Relaxed crystal structures

Sr4Cu2O7 (C2/m), relaxed in r2SCAN+U:
{"group": "C2/m", "cell": {"a": 12.578, "b": 3.688, "c": 9.605, "beta": 108.48}, "sites": [["Sr", "4i", 0.1931, 0, 0.639], ["Sr", "4i", 0.3809, 0, 0.0676], ["Cu", "4i", 0.0894, 0, 0.2021], ["O", "2a", 0, 0, 0], ["O", "4i", 0.0407, 0, 0.7494], ["O", "4i", 0.181, 0, 0.3864], ["O", "4i", 0.2171, 0, 0.1425]]}

Ba4Cu2O7 (C2/m), relaxed in r2SCAN+U:
{"group": "C2/m", "cell": {"a": 13.333, "b": 4.043, "c": 9.683, "beta": 115.04}, "sites": [["Ba", "4i", 0.1589, 0, 0.5962], ["Ba", "4i", 0.3927, 0, 0.0848], ["Cu", "4i", 0.1115, 0, 0.2039], ["O", "2a", 0, 0, 0], ["O", "4i", -0.0047, 0, 0.7149], ["O", "4i", 0.2217, 0, 0.3889], ["O", "4i", 0.2201, 0, 0.1318]]}
